Relaxed surfaces of LaZnSbO (P4/nmm)

Miller indices refer to the conventional cell with roughly a = 4.2 Å, c = 9.7 Å. A slab's termination, or an adsorbate's site, needn't be the most stable one. Unless it was free, the lattice is the bulk crystal's, which may come from another functional.

A (102) slab (8 La, 8 O, 8 Sb and 8 Zn atoms), relaxed in r2SCAN:
32
Lattice="4.2273 0 0 0 12.7956 0 0 0 26.7457" pbc="T T F"
Sb 1.057 8 8.019
O 1.057 4.214 8.063
Zn 1.057 10.648 8.194
La 3.17 5.088 8.702
Sb 3.17 12.042 8.742
La 1.057 2.031 8.835
Zn 3.17 9.146 9.237
O 3.17 2.887 9.516
Zn 1.057 7.941 10.763
O 1.057 1.556 11.119
Sb 1.057 5.28 11.455
La 1.057 12.048 11.81
La 3.17 2.408 11.921
Sb 3.17 9.196 11.996
O 3.17 0.131 12.61
Zn 3.17 6.571 12.584
O 1.057 11.495 14.135
Zn 1.057 5.054 14.162
Sb 1.057 2.43 14.749
La 1.057 9.217 14.825
La 3.17 12.372 14.936
Sb 3.17 6.345 15.29
O 3.17 10.069 15.626
Zn 3.17 3.684 15.983
O 1.057 8.738 17.229
Zn 1.057 2.479 17.508
La 3.17 9.594 17.911
La 1.057 6.537 18.044
Sb 1.057 12.378 18.004
Zn 3.17 0.977 18.551
Sb 3.17 3.625 18.727
O 3.17 7.412 18.683

A (103) slab (10 La, 10 O, 10 Sb and 10 Zn atoms), relaxed in r2SCAN with the first 14 atoms held:
40
Lattice="4.2273 0 0 0 15.9084 0 0 0 28.4829" pbc="T T F"
Zn 3.17 1.586 12.924
O 1.057 9.54 12.924
Sb 3.17 4.3 13.006
La 1.057 7.157 13.279
La 3.17 10.238 13.846
Sb 1.057 13.096 14.118
O 3.17 7.855 14.2
Zn 1.057 15.81 14.2
O 1.057 6.17 15.477
Zn 3.17 14.125 15.477
Sb 3.17 0.93 15.559
La 1.057 3.788 15.831
La 3.17 6.868 16.398
Sb 1.057 9.726 16.671
O 1.057 0.475 8.108
La 1.057 14.155 8.354
Sb 1.057 4.02 8.844
La 3.17 1.217 8.956
O 3.17 14.661 9.138
Zn 1.057 6.575 9.43
Sb 3.17 7.815 10.228
Zn 3.17 4.907 10.33
O 1.057 12.869 10.298
La 1.057 10.476 10.801
La 3.17 13.596 11.411
Zn 1.057 3.373 11.534
Sb 1.057 0.577 11.556
O 3.17 11.232 11.585
O 3.17 4.442 16.702
Zn 1.057 12.422 16.863
O 1.057 2.772 17.999
Sb 3.17 13.481 18.122
Zn 3.17 10.746 18.215
La 1.057 0.469 18.385
La 3.17 3.514 18.864
O 3.17 1.208 19.16
Sb 1.057 6.147 19.365
Zn 1.057 9.094 19.361
Zn 3.17 7.471 20.142
Sb 3.17 10.002 20.792

A (101) slab (6 La, 6 O, 6 Sb and 6 Zn atoms), relaxed in r2SCAN with the first 8 atoms held:
24
Lattice="4.2273 0 0 0 10.4936 0 0 0 26.2441" pbc="T T F"
La 1.057 1.209 11.689
O 3.17 2.267 12.155
Zn 1.057 7.513 12.155
Sb 3.17 9.073 12.841
Sb 1.057 5.103 13.403
O 1.057 1.415 14.089
Zn 3.17 6.662 14.089
La 3.17 2.473 14.555
La 1.057 2.895 8.099
O 3.17 3.731 8.415
Zn 1.057 9.261 8.665
Sb 3.17 0.25 8.759
Sb 1.057 6.764 9.426
Zn 3.17 8.213 10.242
O 1.057 3.151 10.305
La 3.17 4.259 10.742
La 1.057 9.916 15.502
O 3.17 0.531 15.939
Zn 1.057 5.962 16.003
Sb 3.17 7.411 16.818
Sb 1.057 3.432 17.486
Zn 3.17 4.915 17.579
O 1.057 10.445 17.829
La 3.17 0.787 18.145
